Relaxed structures from a DFT study of Sr on Si's site in GeSi3 (P-4m2)

They can include metastable forms and reference structures, such as a clean host or a free molecule. Learned potentials proposed many of the starting structures, and made any amorphous part.

A periodic cell (Ge12Si35Sr), relaxed in r2SCAN:
48
Lattice="-3.8855 -7.7711 -5.4926 3.8855 -7.7711 5.4926 -7.7711 3.8855 5.4926" pbc="T T T"
Sr -3.175 -6.19 -3.607
Si -1.956 -9.668 -2.745
Si -5.962 -5.811 -2.735
Si -1.981 -11.629 -1.436
Si -5.907 -7.725 -1.413
Si -5.942 -3.905 -1.396
Si -1.995 -3.827 -1.371
Si -1.86 -7.844 -1.255
Ge -3.923 -7.745 -0.02
Ge -7.841 -3.868 0.033
Ge -3.961 -3.868 -0.009
Ge 0.033 -7.947 0.142
Si -0.064 -9.953 1.41
Si -3.924 -9.715 1.357
Si -0.036 -5.893 1.394
Si -7.798 -5.818 1.403
Si -3.902 -5.803 1.376
Si -7.711 -1.888 1.388
Si -3.882 -1.94 1.398
Si -0.02 -1.873 1.414
Si -2.006 -9.756 2.739
Si 1.876 -9.772 2.684
Si -5.861 -9.674 2.697
Si -5.834 -5.783 2.705
Si -1.971 -5.827 2.737
Si 1.887 -5.802 2.721
Si -1.965 -1.911 2.742
Si -5.812 -1.924 2.753
Si -8.59 -1.9 3.579
Si -5.849 -11.63 4.025
Si 1.78 -7.793 3.97
Si -5.886 -7.725 4.024
Si -1.984 -7.788 4.055
Si -5.878 -3.885 4.094
Si -1.969 -3.873 4.065
Si -5.833 0.041 4.061
Ge -7.809 -7.952 5.384
Ge -3.945 -7.759 5.439
Ge -7.797 -0.04 5.448
Ge -0.069 -7.781 5.486
Ge -3.919 -3.883 5.47
Ge -0.03 -3.887 5.463
Ge -3.924 -0.006 5.515
Si -3.945 -5.831 6.86
Si -0.05 -5.82 6.873
Si -3.942 -1.955 6.885
Si -1.996 -5.819 8.182
Ge -4.011 -4.164 10.665

A periodic cell (Ge12Si35Sr, charge -1, atomic moments summing to 0.5 μB), relaxed in r2SCAN:
48
Lattice="-3.8855 -7.7711 -5.4926 3.8855 -7.7711 5.4926 -7.7711 3.8855 5.4926" pbc="T T T"
Si -1.91 -9.696 -2.681
Si -5.808 -5.858 -2.709
Si -1.978 -5.838 -2.728
Si -2.052 -11.67 -1.43
Si -1.913 -7.746 -1.362
Si -1.907 -3.935 -1.359
Si -5.845 -7.763 -1.349
Si -5.852 -3.949 -1.345
Ge -3.871 -7.778 0.03
Ge -3.863 -3.885 0.02
Ge -7.769 -7.79 0.068
Ge -0.014 -7.791 0.11
Ge -7.746 -3.891 0.108
Ge -0.007 -3.908 0.113
Sr -0.04 -13.556 0.398
Si -3.867 -9.721 1.435
Si -3.847 -5.82 1.414
Si -0.038 -9.788 1.505
Si -7.756 -5.856 1.463
Si -0.018 -5.851 1.492
Si -7.759 -1.967 1.543
Si -3.857 -1.979 1.461
Si 0.017 -1.941 1.531
Si -1.974 -9.765 2.841
Si 1.917 -9.796 2.765
Si -5.82 -9.735 2.771
Si -1.951 -5.854 2.829
Si 1.94 -5.87 2.804
Si -5.777 -5.813 2.76
Si -5.793 -1.961 2.824
Si -1.939 -1.948 2.829
Si -5.733 -11.698 4.078
Si 1.843 -7.852 4.057
Si -5.738 -7.765 4.066
Si -1.951 -7.808 4.158
Si -5.843 -3.904 4.161
Si -1.946 -3.905 4.155
Si -5.838 -0.021 4.17
Ge -7.792 -6.839 4.853
Ge -7.778 3.025 4.969
Ge -3.877 -7.825 5.588
Ge -0.005 -7.803 5.573
Ge -3.894 -3.912 5.552
Ge -0.019 -3.935 5.588
Si -3.911 -5.854 6.938
Si -3.896 -1.965 6.946
Si 0.001 -5.881 6.992
Si -1.962 -5.883 8.269

A periodic cell (Ge12Si35Sr, charge -1, atomic moments summing to 0.4 μB), relaxed in r2SCAN:
48
Lattice="-3.8855 -7.7711 -5.4926 3.8855 -7.7711 5.4926 -7.7711 3.8855 5.4926" pbc="T T T"
Sr -4.396 -6.712 -4.363
Si -1.997 -5.775 -2.729
Si -6.269 -5.704 -2.334
Si -1.877 -11.578 -1.433
Si -1.861 -7.689 -1.396
Si -1.9 -3.873 -1.395
Si -5.812 -7.741 -1.298
Si -5.831 -3.721 -1.269
Ge -3.803 -11.586 0.003
Ge -3.801 -7.708 0.028
Ge 0.017 -4.006 0.039
Ge -3.815 -3.822 0.039
Ge -7.778 -7.751 0.078
Ge -7.771 -3.766 0.121
Si 0.005 -9.838 1.342
Si -3.838 -9.655 1.419
Si 0.026 -5.924 1.442
Si -7.733 -5.769 1.427
Si -3.839 -5.763 1.43
Si 0.037 -2.048 1.421
Si -3.849 -1.896 1.447
Si -7.787 -1.845 1.521
Si -1.889 -9.654 2.751
Si -5.782 -9.596 2.764
Si -9.685 -5.755 2.757
Si -1.903 -5.778 2.791
Si 1.957 -5.781 2.769
Si -5.778 -5.738 2.765
Si -5.797 -1.867 2.785
Si -1.896 -1.883 2.775
Si 1.901 -7.791 3.99
Si -5.739 -11.524 4.086
Si -5.807 -7.666 4.095
Si -1.903 -7.721 4.121
Si -5.793 -3.814 4.116
Si -1.884 -3.827 4.123
Si -5.803 0.066 4.117
Ge -7.714 2.777 4.665
Ge -7.738 -7.895 5.479
Ge -3.856 -7.743 5.512
Ge 0.055 -7.742 5.525
Ge -7.729 -3.963 5.539
Ge -3.842 -3.846 5.506
Si -3.874 -5.79 6.889
Si -0.024 -5.769 6.892
Si -3.859 -1.931 6.942
Si -5.851 -5.86 8.186
Si -1.956 -5.743 8.278

A periodic cell (Ge12Si35Sr, charge -2), relaxed in r2SCAN:
48
Lattice="-3.8855 -7.7711 -5.4926 3.8855 -7.7711 5.4926 -7.7711 3.8855 5.4926" pbc="T T T"
Si -5.819 -5.83 -2.77
Si -1.976 -5.808 -2.782
Si -2.077 -11.665 -1.495
Si -5.854 -7.734 -1.405
Si -1.904 -7.72 -1.413
Si -5.851 -3.916 -1.404
Si -1.894 -3.905 -1.405
Ge -7.775 -7.753 0.021
Ge -3.87 -7.74 -0.03
Ge -7.744 -3.851 0.049
Ge -3.859 -3.856 -0.035
Ge -0.021 -7.77 0.09
Ge -0.017 -3.884 0.101
Sr -0.041 -13.574 0.325
Si -0.017 -9.796 1.432
Si -3.857 -9.693 1.364
Si -7.764 -5.816 1.416
Si -3.858 -5.785 1.367
Si -3.86 -1.946 1.411
Si -0.03 -5.833 1.458
Si -7.753 -1.931 1.492
Si 0.017 -1.876 1.454
Si 1.926 -9.755 2.739
Si -5.8 -9.688 2.704
Si -5.788 -5.78 2.723
Si 1.922 -5.846 2.746
Si -1.959 -9.738 2.77
Si -9.687 -5.792 2.767
Si -1.964 -5.829 2.783
Si -5.796 -1.918 2.785
Si -1.931 -1.917 2.77
Si -5.731 -11.626 4.023
Si 1.835 -7.802 4.02
Si -5.745 -7.74 4.013
Si -1.964 -7.786 4.108
Si -5.857 -3.865 4.122
Si -1.961 -3.873 4.096
Si -5.857 0.027 4.134
Ge -7.823 -6.774 4.724
Ge -7.781 2.918 4.77
Ge -3.886 -7.789 5.539
Ge -0.018 -7.765 5.521
Ge -3.901 -3.878 5.499
Ge -0.034 -3.914 5.526
Si -0.027 -5.851 6.946
Si -3.91 -5.813 6.896
Si -3.898 -1.932 6.899
Si -1.975 -5.826 8.243

A periodic cell (Ge12Si35Sr, charge -2), relaxed in r2SCAN:
48
Lattice="-3.8855 -7.7711 -5.4926 3.8855 -7.7711 5.4926 -7.7711 3.8855 5.4926" pbc="T T T"
Sr -3.962 -6.75 -4.424
Si -5.949 -5.707 -2.596
Si -1.875 -5.747 -2.641
Si -1.89 -11.591 -1.409
Si -5.848 -7.683 -1.351
Si -1.864 -7.697 -1.376
Si -1.895 -3.861 -1.338
Si -5.862 -3.808 -1.311
Ge -3.828 -11.621 0.022
Ge -3.844 -7.716 0.002
Ge -3.85 -3.833 0.036
Ge 0.024 -7.88 0.077
Ge -7.776 -7.781 0.053
Ge 0.025 -4.009 0.081
Ge -7.771 -3.797 0.107
Si -0.014 -9.867 1.375
Si -3.857 -9.662 1.408
Si -7.746 -5.802 1.421
Si -3.845 -5.778 1.418
Si 0.038 -2.058 1.444
Si -3.82 -1.91 1.446
Si 0.015 -5.941 1.455
Si -7.754 -1.875 1.526
Si 1.907 -9.761 2.725
Si -1.924 -9.689 2.772
Si -5.802 -9.636 2.76
Si -9.684 -5.771 2.774
Si -5.781 -5.776 2.757
Si -1.921 -5.802 2.802
Si 1.945 -5.801 2.792
Si -5.767 -1.905 2.775
Si -1.891 -1.887 2.798
Si 1.889 -7.802 4.026
Si -5.741 -11.595 4.05
Si -5.843 -7.697 4.095
Si -1.929 -7.749 4.129
Si -5.82 -3.855 4.117
Si -1.904 -3.84 4.13
Si -5.819 0.031 4.109
Ge -7.745 2.687 4.627
Ge -7.761 -7.911 5.5
Ge -3.89 -7.769 5.517
Ge 0.035 -7.741 5.534
Ge -3.868 -3.874 5.511
Si -3.901 -5.82 6.899
Si 0.004 -5.793 6.934
Si -3.886 -1.944 6.941
Si -1.948 -5.801 8.227

A periodic cell (Ge12Si35Sr, charge -1, atomic moments summing to 0.4 μB), relaxed in r2SCAN:
48
Lattice="-3.8855 -7.7711 -5.4926 3.8855 -7.7711 5.4926 -7.7711 3.8855 5.4926" pbc="T T T"
Sr -4.399 -6.724 -4.316
Si -1.981 -5.786 -2.73
Si -6.329 -5.742 -2.306
Si -1.865 -11.597 -1.434
Si -1.853 -7.705 -1.405
Si -1.887 -3.888 -1.394
Si -5.805 -7.775 -1.301
Si -5.816 -3.753 -1.279
Ge -3.796 -11.61 -0.003
Ge -3.791 -7.732 0.02
Ge -3.804 -3.853 0.036
Ge -7.768 -7.778 0.078
Ge -7.751 -3.785 0.121
Si 0.017 -9.864 1.337
Si -3.831 -9.68 1.412
Si 0.034 -5.946 1.435
Si -7.722 -5.792 1.424
Si -3.831 -5.792 1.429
Si 0.047 -2.065 1.416
Si -3.844 -1.924 1.444
Si -7.775 -1.864 1.52
Si -1.881 -9.687 2.74
Si -5.773 -9.619 2.76
Si -9.676 -5.775 2.753
Si -5.77 -5.762 2.765
Si -1.894 -5.808 2.787
Si 1.959 -5.802 2.77
Si -5.787 -1.886 2.786
Si -1.889 -1.915 2.769
Si 1.908 -7.807 3.997
Si -5.722 -11.54 4.089
Si -1.902 -7.754 4.111
Si -5.801 -7.692 4.094
Si -1.877 -3.856 4.119
Si -5.784 -3.836 4.114
Si -5.792 0.048 4.115
Ge -7.702 2.781 4.672
Ge -7.73 -7.93 5.481
Ge -3.85 -7.763 5.512
Ge 0.052 -7.774 5.518
Ge -7.723 -3.986 5.533
Ge -3.834 -3.869 5.506
Ge -7.742 -0.138 5.529
Si -3.867 -5.811 6.89
Si -0.029 -5.798 6.876
Si -3.856 -1.956 6.946
Si -5.842 -5.875 8.188
Si -1.95 -5.757 8.279

A periodic cell (Ge24Si71Sr, charge -2), relaxed in r2SCAN:
96
Lattice="7.7711 0 -10.9852 3.8855 11.6566 -5.4926 7.7711 3.8855 10.9852" pbc="T T T"
Si 9.717 5.832 -13.719
Si 9.715 9.74 -13.722
Si 9.705 7.782 -12.399
Si 9.653 11.712 -12.382
Si 13.619 11.694 -12.4
Ge 7.778 7.733 -10.99
Ge 11.64 7.772 -10.98
Ge 7.755 11.596 -10.954
Ge 11.641 11.675 -11.016
Ge 7.757 3.798 -10.915
Sr 7.753 1.023 -9.942
Si 7.758 5.782 -9.611
Si 11.622 5.821 -9.581
Si 7.779 9.65 -9.593
Si 11.653 9.732 -9.596
Si 15.498 13.56 -9.624
Si 5.851 9.692 -8.26
Si 9.835 2.008 -8.16
Si 5.833 5.816 -8.243
Si 9.681 5.826 -8.242
Si 9.713 9.718 -8.245
Si 13.593 9.711 -8.243
Si 5.884 11.664 -6.959
Si 5.783 3.908 -6.857
Si 9.739 3.911 -6.861
Si 5.821 7.753 -6.905
Si 9.702 7.772 -6.908
Si 13.588 7.771 -6.891
Si 9.7 11.665 -6.899
Si 13.598 11.657 -6.901
Ge 3.87 3.844 -5.454
Ge 7.761 3.89 -5.497
Ge 11.655 3.906 -5.457
Ge 3.883 7.609 -5.486
Ge 7.762 7.765 -5.497
Ge 11.638 7.767 -5.496
Ge 15.54 11.645 -5.493
Ge 7.769 11.681 -5.471
Ge 11.648 11.663 -5.505
Si 3.866 1.899 -4.085
Si 7.755 1.946 -4.092
Si 7.765 5.824 -4.082
Si 11.671 5.845 -4.062
Si 3.879 9.55 -4.086
Si 7.758 9.711 -4.096
Si 11.636 9.721 -4.109
Si 15.537 9.711 -4.076
Si 11.698 13.592 -4.081
Si 15.559 13.598 -4.096
Si 3.873 5.735 -4.04
Si 5.81 1.945 -2.751
Si 9.697 1.944 -2.751
Si 9.701 9.713 -2.75
Si 13.568 9.719 -2.765
Si 9.761 13.602 -2.752
Si 5.827 5.818 -2.724
Si 9.712 5.837 -2.738
Si 13.596 5.889 -2.723
Si 5.817 9.724 -2.747
Si 13.629 13.594 -2.741
Si 13.52 3.893 -1.471
Si 1.877 3.923 -1.38
Si 5.812 3.877 -1.385
Si 9.711 3.889 -1.396
Si 5.815 7.779 -1.398
Si 9.714 7.775 -1.39
Si 13.642 7.827 -1.379
Si 13.602 11.647 -1.406
Si 9.705 11.655 -1.406
Ge 3.852 3.878 -0.002
Ge 7.762 3.875 0.007
Ge 11.645 3.915 0.029
Ge 7.759 7.763 0.006
Ge 11.668 7.763 0.001
Ge 7.753 11.602 -0.005
Ge 11.651 11.653 -0.004
Si 7.718 5.819 1.41
Si 7.78 9.69 1.425
Si 11.655 9.705 1.406
Si 11.648 13.595 1.403
Si 3.926 1.961 1.45
Si 11.603 5.851 1.46
Si 5.785 5.828 2.749
Si 9.649 5.824 2.746
Si 9.663 13.583 2.705
Si 13.469 5.901 2.829
Si 9.714 9.692 2.76
Si 5.816 3.885 4.098
Si 9.714 3.882 4.092
Si 9.712 7.756 4.106
Si 9.708 11.644 4.082
Ge 11.645 14.334 4.62
Ge 7.766 3.88 5.489
Ge 7.764 7.768 5.502
Si 7.76 5.822 6.904
Si 9.706 5.871 8.245

A periodic cell (Ge24Si71Sr), relaxed in r2SCAN:
96
Lattice="7.7711 0 -10.9852 3.8855 11.6566 -5.4926 7.7711 3.8855 10.9852" pbc="T T T"
Si 9.724 5.859 -13.74
Si 9.718 7.781 -12.379
Si 13.625 11.693 -12.423
Si 9.75 11.542 -12.337
Ge 11.665 7.776 -10.982
Ge 11.709 11.657 -10.977
Ge 7.772 0.14 -10.909
Si 11.632 5.829 -9.59
Si 7.79 5.918 -9.566
Si 11.66 9.716 -9.576
Si 15.527 13.594 -9.596
Sr 7.011 2.653 -9.496
Si 7.744 9.735 -9.524
Si 9.685 1.945 -8.285
Si 9.724 5.811 -8.212
Si 9.715 9.716 -8.229
Si 13.599 9.71 -8.232
Si 9.755 3.833 -6.903
Si 5.84 7.758 -6.889
Si 9.71 7.769 -6.89
Si 13.585 7.77 -6.892
Si 5.781 11.626 -6.851
Si 9.694 11.663 -6.897
Si 13.595 11.656 -6.896
Si 5.77 3.929 -6.781
Ge 7.805 3.872 -5.491
Ge 11.658 3.909 -5.464
Ge 7.776 7.769 -5.48
Ge 11.65 7.774 -5.484
Ge 7.757 11.66 -5.49
Ge 11.642 11.681 -5.512
Ge 15.54 11.657 -5.493
Si 3.906 9.764 -4.153
Si 3.885 1.944 -4.087
Si 7.767 1.939 -4.08
Si 7.775 5.821 -4.087
Si 11.672 5.843 -4.066
Si 3.888 5.911 -4.07
Si 7.763 9.717 -4.083
Si 11.62 9.74 -4.121
Si 15.539 9.712 -4.091
Si 11.658 13.604 -4.088
Si 15.541 13.594 -4.081
Si 1.945 1.88 -2.751
Si 5.812 9.733 -2.756
Si 13.563 9.754 -2.793
Si 17.514 13.57 -2.791
Si 5.823 1.946 -2.745
Si 9.714 1.944 -2.742
Si 5.835 5.842 -2.738
Si 9.722 5.824 -2.74
Si 13.614 5.799 -2.736
Si 9.708 9.719 -2.742
Si 9.72 13.598 -2.749
Si 13.595 13.6 -2.747
Si 2.089 3.865 -1.495
Si 13.57 7.8 -1.474
Si 5.841 3.89 -1.405
Si 9.725 3.886 -1.393
Si 13.66 3.851 -1.392
Si 5.833 7.792 -1.411
Si 9.708 7.767 -1.402
Si 9.703 11.659 -1.398
Si 13.583 11.661 -1.401
Ge 15.639 8.419 -0.503
Ge 3.925 3.865 0.029
Ge 7.777 3.887 0.001
Ge 11.688 3.862 -0.013
Ge 7.764 7.78 0.01
Ge 11.66 7.779 0.014
Ge 7.755 11.647 -0.001
Ge 11.645 11.665 0.003
Ge 15.532 11.745 -0.007
Ge 15.533 15.531 0.008
Si 3.878 1.925 1.438
Si 7.695 5.831 1.398
Si 11.528 5.8 1.405
Si 7.771 9.718 1.411
Si 11.637 9.723 1.407
Si 11.643 13.596 1.418
Si 13.58 9.699 2.739
Si 9.682 13.599 2.732
Si 5.781 5.824 2.757
Si 9.614 5.833 2.755
Si 9.701 9.719 2.761
Si 13.578 13.592 2.773
Si 12.774 5.761 3.38
Si 5.815 3.879 4.096
Si 9.699 3.883 4.089
Si 9.701 7.779 4.097
Si 9.713 11.668 4.087
Ge 7.76 3.878 5.498
Ge 7.757 7.77 5.493
Ge 11.662 11.686 5.477
Ge 11.586 7.83 5.579
Si 7.775 5.826 6.895

A periodic cell (Ge24Si71Sr, charge -1, atomic moments summing to 0.5 μB), relaxed in r2SCAN:
96
Lattice="7.7711 0 -10.9852 3.8855 11.6566 -5.4926 7.7711 3.8855 10.9852" pbc="T T T"
Si 9.748 9.687 -13.766
Si 9.708 7.775 -12.378
Si 9.732 11.571 -12.357
Si 13.625 11.684 -12.423
Ge 11.658 7.773 -10.986
Ge 7.768 7.86 -10.965
Ge 7.779 11.636 -10.961
Ge 11.696 11.652 -10.996
Ge 7.77 0.132 -10.917
Si 11.632 5.824 -9.59
Si 7.781 5.918 -9.563
Si 11.656 9.714 -9.582
Si 15.531 13.587 -9.6
Sr 7.044 2.654 -9.514
Si 7.744 9.744 -9.513
Si 9.7 1.935 -8.283
Si 9.718 5.804 -8.217
Si 5.812 9.703 -8.206
Si 9.716 9.712 -8.228
Si 13.6 9.707 -8.238
Si 13.596 13.592 -8.245
Si 9.762 3.829 -6.906
Si 5.833 7.76 -6.89
Si 9.717 7.762 -6.894
Si 13.59 7.766 -6.894
Si 5.78 11.627 -6.858
Si 9.696 11.665 -6.904
Si 13.602 11.651 -6.897
Si 5.777 3.933 -6.801
Ge 7.804 3.87 -5.503
Ge 11.664 3.902 -5.47
Ge 3.896 7.793 -5.502
Ge 7.777 7.765 -5.487
Ge 11.654 7.772 -5.484
Ge 15.55 11.648 -5.491
Ge 7.758 11.662 -5.496
Ge 11.641 11.68 -5.519
Ge 3.841 3.957 -5.414
Si 3.899 9.761 -4.155
Si 3.888 1.95 -4.103
Si 7.764 1.932 -4.093
Si 7.779 5.816 -4.093
Si 11.676 5.835 -4.071
Si 3.886 5.912 -4.058
Si 7.759 9.717 -4.093
Si 11.625 9.744 -4.126
Si 15.547 9.702 -4.086
Si 11.671 13.6 -4.089
Si 15.552 13.592 -4.084
Si 1.954 1.88 -2.754
Si 5.819 1.947 -2.754
Si 5.809 9.728 -2.763
Si 9.704 9.716 -2.754
Si 13.566 9.731 -2.792
Si 9.732 13.591 -2.751
Si 1.958 5.839 -2.739
Si 5.84 5.841 -2.741
Si 9.724 5.824 -2.744
Si 13.615 5.783 -2.741
Si 13.607 13.592 -2.744
Si 2.064 3.849 -1.476
Si 13.555 7.779 -1.484
Si 13.661 3.833 -1.403
Si 5.839 3.887 -1.407
Si 9.723 3.878 -1.404
Si 5.83 7.79 -1.412
Si 9.704 7.77 -1.408
Si 13.605 11.647 -1.402
Si 9.712 11.651 -1.4
Ge 15.604 8.532 -0.579
Ge 3.919 3.858 0.026
Ge 7.778 3.885 -0.002
Ge 11.689 3.854 -0.031
Ge 7.761 7.774 0.007
Ge 11.654 7.771 -0.003
Ge 7.759 11.64 -0.007
Ge 11.66 11.655 -0.005
Si 3.89 1.924 1.439
Si 7.709 5.825 1.403
Si 11.544 5.798 1.369
Si 7.778 9.713 1.409
Si 11.643 9.714 1.402
Si 11.656 13.588 1.41
Si 5.785 5.821 2.749
Si 9.652 5.821 2.742
Si 13.583 9.706 2.745
Si 9.692 13.585 2.721
Si 9.708 9.708 2.76
Si 12.69 5.788 3.395
Si 5.825 3.876 4.092
Si 9.725 3.878 4.091
Si 9.724 7.765 4.091
Si 9.721 11.658 4.084
Ge 7.775 3.874 5.491
Ge 7.772 7.766 5.484
Si 7.781 5.822 6.892

A periodic cell (Ge24Si71Sr, charge -2), relaxed in r2SCAN:
96
Lattice="7.7711 0 -10.9852 3.8855 11.6566 -5.4926 7.7711 3.8855 10.9852" pbc="T T T"
Si 9.731 9.726 -13.694
Si 9.714 7.764 -12.375
Si 9.722 11.716 -12.412
Si 13.629 11.691 -12.421
Ge 11.667 7.772 -10.987
Ge 11.679 11.659 -11.016
Ge 7.803 7.805 -10.938
Sr 7.786 1.957 -10.655
Si 11.653 5.826 -9.584
Si 11.684 9.728 -9.59
Si 7.815 9.756 -9.588
Si 15.537 13.57 -9.618
Si 7.772 5.843 -9.533
Si 5.893 1.944 -8.316
Si 9.696 1.928 -8.307
Si 5.879 9.712 -8.252
Si 13.614 13.588 -8.251
Si 5.837 5.81 -8.199
Si 9.72 5.793 -8.232
Si 9.744 9.717 -8.244
Si 13.626 9.709 -8.243
Si 5.83 3.827 -6.917
Si 9.74 3.828 -6.927
Si 5.838 7.781 -6.882
Si 9.727 7.76 -6.915
Si 13.607 7.769 -6.893
Si 5.937 11.654 -6.935
Si 9.738 11.666 -6.902
Si 13.63 11.656 -6.894
Ge 3.923 0.009 -5.499
Ge 3.916 3.871 -5.503
Ge 7.789 3.868 -5.522
Ge 11.649 3.878 -5.502
Ge 7.792 7.758 -5.496
Ge 11.657 7.783 -5.501
Ge 15.572 11.632 -5.481
Ge 7.823 11.679 -5.456
Ge 11.677 11.673 -5.51
Ge 3.92 7.732 -5.443
Si 7.787 1.939 -4.098
Si 3.918 1.95 -4.111
Si 3.935 5.782 -4.09
Si 7.798 5.808 -4.098
Si 11.657 5.831 -4.106
Si 7.785 9.706 -4.086
Si 11.658 9.743 -4.109
Si 15.56 9.704 -4.052
Si 11.722 13.6 -4.077
Si 15.581 13.591 -4.081
Si 3.9 9.691 -4.032
Si 1.985 1.943 -2.766
Si 5.843 1.944 -2.755
Si 2.002 5.827 -2.758
Si 13.585 5.82 -2.771
Si 9.729 9.711 -2.75
Si 5.861 5.807 -2.745
Si 9.731 5.818 -2.743
Si 5.849 9.721 -2.734
Si 13.592 9.717 -2.74
Si 9.792 13.591 -2.739
Si 13.649 13.593 -2.73
Si 13.509 3.873 -1.456
Si 2.051 3.892 -1.441
Si 5.854 3.878 -1.391
Si 9.733 3.874 -1.398
Si 5.839 7.768 -1.409
Si 9.712 7.768 -1.398
Si 13.488 7.757 -1.444
Si 9.745 11.651 -1.393
Si 13.639 11.657 -1.376
Ge 15.53 8.754 -0.72
Ge 3.933 3.844 0.041
Ge 7.796 3.879 0.006
Ge 11.641 3.905 0.04
Ge 11.621 7.736 0.046
Ge 7.771 7.763 0.006
Ge 7.774 11.625 -0.024
Ge 11.684 11.662 0.016
Si 7.753 5.824 1.414
Si 7.805 9.711 1.411
Si 11.679 9.714 1.418
Si 11.667 13.606 1.436
Si 3.937 1.937 1.493
Si 11.645 5.823 1.492
Si 5.816 5.818 2.749
Si 9.689 13.575 2.734
Si 9.677 5.816 2.758
Si 9.738 9.704 2.765
Si 5.842 3.88 4.103
Si 9.731 3.885 4.109
Si 9.726 7.759 4.107
Si 9.753 11.652 4.114
Ge 11.663 14.566 4.801
Ge 7.785 3.872 5.505
Ge 7.78 7.779 5.498
Si 7.786 5.831 6.899

A periodic cell (Ge12Si35Sr, charge -2), relaxed in r2SCAN:
48
Lattice="-3.8855 -7.7711 -5.4926 3.8855 -7.7711 5.4926 -7.7711 3.8855 5.4926" pbc="T T T"
Sr -4.589 -6.583 -4.18
Si -2.015 -5.769 -2.756
Si -6.759 -5.785 -2.103
Si -1.853 -11.568 -1.474
Si -1.85 -7.682 -1.43
Si -1.889 -3.879 -1.414
Si -5.813 -3.794 -1.368
Si -5.829 -7.789 -1.341
Ge -3.801 -11.6 -0.07
Ge -3.806 -7.73 -0.025
Ge -3.825 -3.835 -0.013
Ge -7.775 -7.771 0.051
Ge -7.723 -3.734 0.073
Si 0.017 -9.839 1.304
Si -3.844 -9.676 1.368
Si 0.023 -5.899 1.404
Si -7.725 -5.759 1.364
Si -3.85 -5.782 1.381
Si 0.046 -1.988 1.396
Si -3.869 -1.908 1.409
Si -7.808 -1.832 1.506
Si -1.893 -9.695 2.698
Si -5.791 -9.611 2.722
Si -5.786 -5.751 2.732
Si -1.915 -5.812 2.75
Si -9.666 -5.746 2.719
Si -1.906 -1.921 2.735
Si 1.942 -5.792 2.756
Si -5.815 -1.862 2.76
Si -5.693 -11.532 4.04
Si 1.903 -7.793 3.982
Si -1.946 -7.765 4.067
Si -5.829 -7.687 4.064
Si -1.901 -3.86 4.082
Si -5.804 -3.814 4.077
Si -5.802 0.077 4.083
Ge -7.691 2.92 4.718
Ge -7.743 -7.917 5.469
Ge 0.022 -7.771 5.459
Ge -3.883 -7.739 5.498
Ge -7.728 -3.95 5.517
Ge -3.859 -3.857 5.483
Ge -7.745 -0.065 5.52
Si -0.05 -5.791 6.788
Si -3.873 -5.791 6.886
Si -3.886 -1.95 6.928
Si -5.85 -5.861 8.172
Si -1.905 -5.737 8.228

A periodic cell (Ge24Si71Sr, charge -2), relaxed in r2SCAN:
96
Lattice="7.7711 0 -10.9852 3.8855 11.6566 -5.4926 7.7711 3.8855 10.9852" pbc="T T T"
Si 9.704 5.838 -13.692
Si 9.722 9.71 -13.719
Si 9.715 7.779 -12.372
Si 13.651 11.711 -12.415
Si 9.684 11.613 -12.301
Ge 7.783 7.746 -10.992
Ge 11.671 7.78 -10.984
Ge 11.702 11.663 -10.998
Ge 7.768 3.743 -10.907
Ge 7.755 11.582 -10.903
Sr 7.073 1.176 -9.602
Si 7.776 5.782 -9.644
Si 11.635 5.835 -9.579
Si 11.678 9.729 -9.579
Si 15.526 13.588 -9.626
Si 7.774 9.627 -9.538
Si 9.683 1.95 -8.297
Si 9.688 5.816 -8.257
Si 5.862 5.857 -8.261
Si 5.847 9.729 -8.208
Si 9.731 9.706 -8.238
Si 13.624 9.718 -8.241
Si 9.743 3.856 -6.929
Si 5.849 3.951 -6.881
Si 5.816 7.78 -6.878
Si 9.725 7.762 -6.908
Si 13.613 7.78 -6.894
Si 5.92 11.723 -6.93
Si 9.72 11.666 -6.904
Si 13.613 11.673 -6.904
Ge 3.918 3.914 -5.462
Ge 7.807 3.89 -5.512
Ge 11.653 3.903 -5.499
Ge 7.779 7.775 -5.501
Ge 11.662 7.779 -5.503
Ge 7.803 11.702 -5.464
Ge 11.664 11.674 -5.51
Ge 15.569 11.67 -5.515
Ge 3.891 7.678 -5.445
Si 3.898 1.95 -4.11
Si 7.764 1.954 -4.096
Si 7.78 5.835 -4.093
Si 11.675 5.848 -4.086
Si 3.907 9.638 -4.068
Si 7.776 9.732 -4.1
Si 11.653 9.737 -4.11
Si 15.557 9.742 -4.094
Si 11.685 13.613 -4.085
Si 15.558 13.609 -4.093
Si 3.871 5.789 -3.994
Si 9.713 1.947 -2.771
Si 5.823 1.951 -2.751
Si 13.613 5.896 -2.754
Si 9.714 9.735 -2.757
Si 13.595 9.749 -2.782
Si 1.965 2.012 -2.748
Si 5.848 5.828 -2.724
Si 9.725 5.845 -2.75
Si 5.846 9.739 -2.736
Si 13.621 13.621 -2.744
Si 13.535 3.913 -1.484
Si 1.892 3.921 -1.359
Si 5.829 3.889 -1.388
Si 9.698 3.894 -1.416
Si 5.847 7.79 -1.401
Si 9.72 7.796 -1.411
Si 13.679 7.849 -1.418
Si 9.727 11.673 -1.399
Si 13.619 11.677 -1.413
Ge 11.697 7.822 -0.064
Ge 3.875 3.885 0.002
Ge 7.771 3.9 0.012
Ge 11.637 3.889 -0.019
Ge 7.785 7.777 0.008
Ge 7.776 11.628 -0.007
Ge 11.675 11.682 0
Si 11.574 5.879 1.326
Si 7.739 5.846 1.424
Si 7.807 9.716 1.42
Si 11.674 9.734 1.4
Si 11.676 13.626 1.419
Si 3.893 1.974 1.454
Si 5.857 1.957 2.743
Si 5.798 5.832 2.745
Si 9.713 5.853 2.733
Si 9.69 13.612 2.705
Si 9.738 9.724 2.762
Si 12.661 5.85 3.384
Si 5.837 3.898 4.095
Si 9.753 3.914 4.09
Si 9.755 7.784 4.102
Si 9.748 11.685 4.086
Ge 11.684 14.576 4.762
Ge 7.794 3.895 5.481
Ge 7.795 7.788 5.485
Si 7.793 5.846 6.892
